Relaxed structures from a DFT study of atomic F adsorbed on bare AlN(10-10)

They can include metastable forms and reference structures, such as a clean host or a free molecule. Learned potentials proposed many of the starting structures, and made any amorphous part.

A slab (Al48FN48, net moment 1 μB), relaxed in r2SCAN+rVV10 with the first 48 atoms held:
97
Lattice="10.556 0 0 -4.6852 8.7729 0 0 0 26" pbc="T T F"
N 8.3 0.931 5.001
N 0.482 2.393 5
N 3.22 3.856 5
N 5.958 5.318 5
N -1.861 6.78 5
N 0.877 8.242 5
Al 1.306 0.851 5.201
Al 4.044 2.313 5.201
Al 6.782 3.775 5.202
Al -1.037 5.237 5.201
Al 1.701 6.699 5.201
Al 4.439 8.161 5.201
Al 6.656 0.716 5.763
N 3.024 0.928 5.84
Al -1.162 2.178 5.763
N 5.762 2.39 5.841
Al 1.576 3.64 5.763
N -2.057 3.853 5.841
Al 4.313 5.102 5.763
N 0.681 5.315 5.84
Al -3.505 6.564 5.763
N 3.419 6.777 5.84
Al -0.767 8.026 5.763
N -4.399 8.239 5.84
N 6.92 0.221 7.64
N -0.898 1.683 7.64
N 1.84 3.146 7.64
N 4.577 4.608 7.64
N -3.241 6.07 7.64
N -0.503 7.532 7.64
Al -0.009 0.019 7.68
Al 2.728 1.482 7.68
Al 5.466 2.944 7.681
Al -2.352 4.406 7.681
Al 0.386 5.868 7.68
Al 3.123 7.33 7.68
Al 5.277 0.003 8.512
N 1.644 0.218 8.535
Al 8.015 1.465 8.512
N 4.381 1.681 8.535
Al 0.197 2.927 8.512
N 7.119 3.143 8.536
Al 2.934 4.389 8.512
N -0.699 4.605 8.535
Al 5.673 5.851 8.512
N 2.038 6.067 8.535
Al -2.146 7.314 8.512
N 4.777 7.529 8.535
Al 1.375 0.736 10.339
N 8.29 0.95 10.326
Al 4.101 2.201 10.346
N 0.476 2.41 10.325
Al 6.842 3.662 10.346
N 3.211 3.881 10.325
Al -0.976 5.128 10.345
N 5.948 5.336 10.317
Al 1.758 6.578 10.339
N -1.877 6.801 10.326
Al 4.5 8.047 10.336
N 0.866 8.257 10.325
Al 6.629 0.757 11.171
N 3.009 0.953 11.22
Al -1.182 2.224 11.171
N 5.744 2.414 11.209
Al 1.562 3.677 11.185
N -2.067 3.88 11.209
Al 4.316 5.129 11.206
N 0.669 5.341 11.22
Al 7.027 6.577 11.206
N 3.412 6.799 11.207
Al -0.791 8.058 11.185
N 6.142 8.257 11.208
Al 0.065 0.03 13.029
N 6.931 0.193 13.019
N -0.881 1.659 13.019
N 1.853 3.123 13.027
N 4.593 4.595 13.015
N 7.317 6.05 13.015
Al 3.073 7.273 13.029
N -0.492 7.509 13.027
Al 2.749 1.45 13.102
Al 5.47 2.922 13.088
Al -2.337 4.39 13.088
Al 0.401 5.832 13.102
Al 7.942 1.602 13.624
N 4.816 7.455 13.645
Al 5.209 0.123 13.665
Al 0.135 3.051 13.665
Al 2.894 4.499 13.675
Al -2.214 7.409 13.675
N 7.125 3.131 13.815
N 1.659 0.195 13.865
N 4.391 1.665 13.854
N -0.692 4.588 13.855
Al 5.694 5.811 13.937
N 2.05 6.041 13.865
F 5.804 5.589 15.582

A slab (Al48FN48, net moment 1 μB), relaxed in r2SCAN+rVV10 with the first 48 atoms held:
97
Lattice="10.556 0 0 -4.6852 8.7729 0 0 0 26" pbc="T T F"
N 8.3 0.931 5.001
N 0.482 2.393 5
N 3.22 3.856 5
N 5.958 5.318 5
N -1.861 6.78 5
N 0.877 8.242 5
Al 1.306 0.851 5.201
Al 4.044 2.313 5.201
Al 6.782 3.775 5.202
Al -1.037 5.237 5.201
Al 1.701 6.699 5.201
Al 4.439 8.161 5.201
Al 6.656 0.716 5.763
N 3.024 0.928 5.84
Al -1.162 2.178 5.763
N 5.762 2.39 5.841
Al 1.576 3.64 5.763
N -2.057 3.853 5.841
Al 4.313 5.102 5.763
N 0.681 5.315 5.84
Al -3.505 6.564 5.763
N 3.419 6.777 5.84
Al -0.767 8.026 5.763
N -4.399 8.239 5.84
N 6.92 0.221 7.64
N -0.898 1.683 7.64
N 1.84 3.146 7.64
N 4.577 4.608 7.64
N -3.241 6.07 7.64
N -0.503 7.532 7.64
Al -0.009 0.019 7.68
Al 2.728 1.482 7.68
Al 5.466 2.944 7.681
Al -2.352 4.406 7.681
Al 0.386 5.868 7.68
Al 3.123 7.33 7.68
Al 5.277 0.003 8.512
N 1.644 0.218 8.535
Al 8.015 1.465 8.512
N 4.381 1.681 8.535
Al 0.197 2.927 8.512
N 7.119 3.143 8.536
Al 2.934 4.389 8.512
N -0.699 4.605 8.535
Al 5.673 5.851 8.512
N 2.038 6.067 8.535
Al -2.146 7.314 8.512
N 4.777 7.529 8.535
Al 1.367 0.736 10.336
N 8.29 0.946 10.325
Al 4.113 2.198 10.339
N 0.472 2.412 10.326
Al 6.839 3.663 10.346
N 3.213 3.873 10.325
Al -0.977 5.125 10.345
N 5.949 5.343 10.326
Al 1.762 6.59 10.346
N -1.871 6.798 10.317
Al 4.496 8.04 10.339
N 0.86 8.263 10.326
Al 6.632 0.748 11.185
N 3.009 0.946 11.208
Al 9.367 2.219 11.171
N 5.747 2.415 11.22
Al 1.556 3.686 11.171
N 8.482 3.876 11.209
Al 4.3 5.139 11.185
N 0.671 5.342 11.209
Al -3.502 6.592 11.206
N 3.407 6.803 11.22
Al -0.791 8.039 11.206
N -4.406 8.261 11.208
N 6.931 0.198 13.027
Al 2.803 1.491 13.029
N 9.669 1.655 13.019
N 1.857 3.12 13.019
N 4.59 4.586 13.027
N -3.225 6.057 13.015
N -0.501 7.512 13.016
Al 5.811 8.736 13.029
Al 5.487 2.912 13.102
Al 8.208 4.384 13.088
Al 0.401 5.852 13.088
Al 3.138 7.295 13.102
N 1.682 0.145 13.648
Al 0.124 3.064 13.625
Al 5.209 0.098 13.675
Al 7.947 1.585 13.665
Al 2.873 4.513 13.665
Al 5.631 5.961 13.675
N -0.693 4.593 13.815
N 4.396 1.657 13.864
N 7.129 3.127 13.855
N 2.046 6.05 13.854
Al -2.125 7.273 13.938
N 4.787 7.503 13.865
F -2.01 7.053 15.583
